Relaxed structures: Fm-3m RbF(100) on Cmme Pb2OClF(010)

2 cells of RbF(100) on 1 of Pb2OClF(010), with [010] along [100]; the film is strained by +2.6% and +2.5% in the plane and −0.8% along its normal. The learned potential PET-MAD placed the film on the substrate, for up to three pairs of terminations. DFT then relaxed up to 6 Å on each side of the interface, with the rest of the substrate held and the rest of the film rigid, and the same atoms of each slab alone.

The interface (6 Cl, 20 F, 6 O, 12 Pb and 14 Rb atoms), relaxed in r2SCAN+rVV10:
58
Lattice="5.7265 0 0 0 5.7346 0 0 0 51.2" pbc="T T F"
Cl 0.005 4.505 6.747
Pb 0 1.211 8.171
Pb 2.863 4.424 8.221
O 1.449 0.045 9.505
O 4.272 0.05 9.503
F 1.478 2.909 9.528
F 4.249 2.906 9.531
Pb 2.86 1.296 10.837
Pb 5.723 4.495 10.79
Cl 0 1.28 12.664
Cl 2.863 4.455 12.664
Pb 2.863 1.272 14.478
Pb 0 4.463 14.478
O 1.432 0 15.781
O 4.295 0 15.781
F 1.432 2.867 15.781
F 4.295 2.867 15.781
Pb 0 1.272 17.083
Pb 2.863 4.463 17.083
Cl 2.863 1.28 18.897
Cl 0 4.455 18.897
Pb 2.861 4.426 20.705
Pb 5.724 1.235 20.771
F 1.487 2.826 22.025
F 4.236 2.827 22.026
O 1.454 5.668 22.036
O 4.269 5.668 22.036
Pb 2.863 1.301 23.331
Pb 5.726 4.515 23.37
Cl 5.722 1.304 24.646
F 3.013 0.885 27.805
F 0.164 3.799 27.82
Rb 3.028 3.754 27.797
Rb 0.159 0.911 27.866
F 3.03 3.761 30.53
F 0.164 0.908 30.593
Rb 3.029 0.893 30.578
Rb 0.168 3.777 30.58
Rb 0.164 0.89 33.347
F 3.027 0.89 33.347
F 0.164 3.758 33.347
Rb 3.027 3.758 33.347
F 0.164 0.89 36.12
Rb 3.027 0.89 36.12
Rb 0.164 3.758 36.12
F 3.027 3.758 36.12
Rb 0.164 0.89 38.892
F 3.027 0.89 38.892
F 0.164 3.758 38.892
Rb 3.027 3.758 38.892
F 0.16 0.892 41.692
Rb 3.038 0.899 41.663
Rb 0.174 3.767 41.663
F 3.023 3.759 41.692
Rb 0.164 0.891 44.44
F 3.026 0.889 44.392
F 0.163 3.756 44.392
Rb 3.027 3.758 44.44

The strained slab of Fm-3m RbF(100) alone (14 F and 14 Rb atoms), relaxed in r2SCAN+rVV10:
28
Lattice="5.7265 0 0 0 5.7346 0 0 0 30.24" pbc="T T F"
Rb 0.161 0.879 6.798
F 3.023 0.878 6.848
F 0.16 3.745 6.848
Rb 3.024 3.746 6.798
F 0.16 0.879 9.551
Rb 3.025 0.879 9.581
Rb 0.162 3.746 9.581
F 3.023 3.746 9.551
Rb 0.163 0.878 12.349
F 3.026 0.878 12.349
F 0.163 3.745 12.349
Rb 3.026 3.745 12.349
F 0.163 0.878 15.122
Rb 3.026 0.878 15.122
Rb 0.163 3.745 15.122
F 3.026 3.745 15.122
Rb 0.163 0.878 17.894
F 3.026 0.878 17.894
F 0.163 3.745 17.894
Rb 3.026 3.745 17.894
F 0.158 0.879 20.694
Rb 3.036 0.887 20.665
F 3.022 3.746 20.694
Rb 0.173 3.754 20.665
Rb 0.162 0.878 23.442
F 3.024 0.876 23.394
F 0.161 3.743 23.394
Rb 3.025 3.745 23.442
